Relaxed crystal structures

BiPa2SbO8 (I-4m2), relaxed in r2SCAN:
{"group": "I-4m2", "cell": {"a": 5.458, "c": 10.818}, "sites": [["Sb", "2a", 0, 0, 0], ["Pa", "2b", 0, 0, 0.5], ["Bi", "2c", 0, 0.5, 0.25], ["Pa", "2d", 0, 0.5, 0.75], ["O", "16j", 0.2663, 0.2473, 0.1237]]}

BiPaO4 (P4/mmm), relaxed in r2SCAN:
{"group": "P4/mmm", "cell": {"a": 3.845, "c": 5.543}, "sites": [["Pa", "1a", 0, 0, 0], ["Bi", "1d", 0.5, 0.5, 0.5], ["O", "4i", 0, 0.5, 0.2306]]}
